Relaxed surfaces of PbGa2Te4 (I422)

Miller indices refer to the conventional cell with roughly a = 8.0 Å, c = 6.8 Å. A slab's termination, or an adsorbate's site, needn't be the most stable one. Unless it was free, the lattice is the bulk crystal's, which may come from another functional.

A (100) slab (8 Ga, 4 Pb and 16 Te atoms), relaxed in r2SCAN+rVV10 with the first 10 atoms held:
28
Lattice="6.6863 0 0 0 8.1332 0 0 0 29.5049" pbc="T T F"
Pb 0 0 12.719
Ga 0 4.067 12.719
Ga 3.343 4.067 12.719
Te 1.672 2.624 14.162
Te 5.015 5.509 14.162
Te 5.015 1.443 15.343
Te 1.672 6.691 15.343
Ga 0 0 16.786
Ga 3.343 0 16.786
Pb 3.343 4.067 16.786
Te 4.942 1.516 7.142
Te 1.744 6.617 7.142
Ga 0 0 8.41
Ga 3.343 0 8.551
Pb 3.343 4.067 8.917
Te 1.627 1.422 9.993
Te 5.059 6.711 9.993
Te 5.004 2.604 11.296
Te 1.682 5.53 11.296
Te 1.661 1.463 18.209
Te 5.026 6.67 18.209
Te 4.97 2.645 19.512
Te 1.716 5.489 19.512
Pb 0 0 20.588
Ga 0 4.067 20.954
Ga 3.343 4.067 21.095
Te 1.599 2.551 22.363
Te 5.088 5.583 22.363

A (110) slab (12 Ga, 6 Pb and 24 Te atoms), relaxed in r2SCAN+rVV10 with the first 20 atoms held:
42
Lattice="6.6863 0 0 0 11.5021 0 0 0 31.6732" pbc="T T F"
Te 5.015 2.876 12.126
Te 1.672 8.627 12.126
Pb 3.343 0 12.961
Pb 0 5.751 12.961
Te 1.672 2.876 13.797
Te 5.015 8.627 13.797
Te 5.015 0.835 15.837
Ga 0 2.876 15.837
Ga 3.343 2.876 15.837
Te 5.015 4.916 15.837
Te 1.672 6.587 15.837
Ga 0 8.627 15.837
Ga 3.343 8.627 15.837
Te 1.672 10.667 15.837
Te 1.672 2.876 17.877
Te 5.015 8.627 17.877
Pb 0 0 18.712
Pb 3.343 5.751 18.712
Te 5.015 2.876 19.548
Te 1.672 8.627 19.548
Pb 0 0 7.834
Te 5.092 2.866 8.01
Te 1.594 8.636 8.01
Ga 3.405 3.026 10.015
Ga 3.282 8.477 10.015
Te 1.702 0.925 10.147
Ga 6.682 2.961 10.098
Te 1.65 4.965 10.072
Te 5.036 6.538 10.072
Ga 0.004 8.541 10.098
Te 4.985 10.577 10.147
Te 1.702 4.826 21.526
Te 4.985 6.676 21.526
Te 1.65 0.786 21.601
Ga 6.682 2.79 21.575
Ga 0.004 8.712 21.575
Te 5.036 10.716 21.601
Ga 3.405 2.725 21.658
Ga 3.282 8.777 21.658
Te 5.092 2.885 23.663
Te 1.594 8.617 23.663
Pb 0 5.751 23.839

A (310) slab (8 Ga, 4 Pb and 16 Te atoms), relaxed in r2SCAN+rVV10 with the first 11 atoms held:
28
Lattice="6.6863 0 0 -3.3431 12.8598 0 0 0 25.7852" pbc="T T F"
Te -1.672 10.661 10.859
Ga 0 3.858 11.607
Ga 3.343 3.858 11.607
Te 1.672 9.914 12.354
Te 1.672 5.683 12.519
Pb 3.343 0 12.893
Te -1.672 7.177 13.266
Te 5.015 2.946 13.431
Ga 0 9.002 14.179
Ga 3.343 9.002 14.179
Te 1.672 2.198 14.926
Te -1.781 12.292 7.104
Te 1.665 9.5 8.075
Pb 0.089 2.1 8.172
Ga -0.057 11.319 8.853
Ga 3.306 11.323 8.967
Te 5.018 4.674 9.714
Te 4.974 0.341 9.831
Pb 3.256 7.864 10.669
Te 1.636 1.965 10.755
Te -1.642 10.861 14.982
Pb -0.082 4.813 15.385
Te 1.571 12.431 15.776
Te 1.649 8.027 15.935
Ga 0.009 1.234 16.81
Ga 3.349 1.414 16.873
Te 5.125 3.23 17.653
Te 1.687 0.547 18.624

A (321) slab (10 Ga, 5 Pb and 20 Te atoms), relaxed in r2SCAN+rVV10 with the first 14 atoms held:
35
Lattice="6.6522 0 0 1.7485 15.5537 0 0 0 24.6231" pbc="T T F"
Te 3.478 12.42 10.553
Pb 6.652 4.253 10.709
Ga 7.526 12.03 10.709
Te 1.646 1.259 11.001
Te 3.326 4.562 11.485
Ga 5.846 9.344 11.777
Te 3.243 8.954 11.932
Te 6.77 7.049 12.691
Ga 4.166 6.659 12.846
Pb 5.04 14.436 12.846
Te 6.686 11.441 13.138
Te 1.714 14.745 13.622
Ga 2.486 3.974 13.915
Te 6.534 3.583 14.07
Te 3.25 15.286 7.201
Te 1.407 4.117 7.784
Ga 3.849 4.614 8.303
Te 5.02 2.34 8.352
Ga 2.447 1.735 8.486
Te 5.278 6.658 8.629
Pb 3.689 9.259 8.938
Te 6.762 9.875 9.349
Ga 2.47 14.738 9.585
Te 6.537 14.283 9.909
Te 3.398 1.66 14.778
Ga 0.759 1.253 15.003
Pb 1.38 9.278 14.993
Te 3.295 6.046 15.288
Ga 7.605 14.157 16.11
Te 5.248 9.1 16.265
Te 4.995 13.807 16.302
Ga 5.943 11.464 16.647
Pb 4.985 3.391 16.682
Te 1.81 11.841 17.084
Te 6.678 0.781 17.453
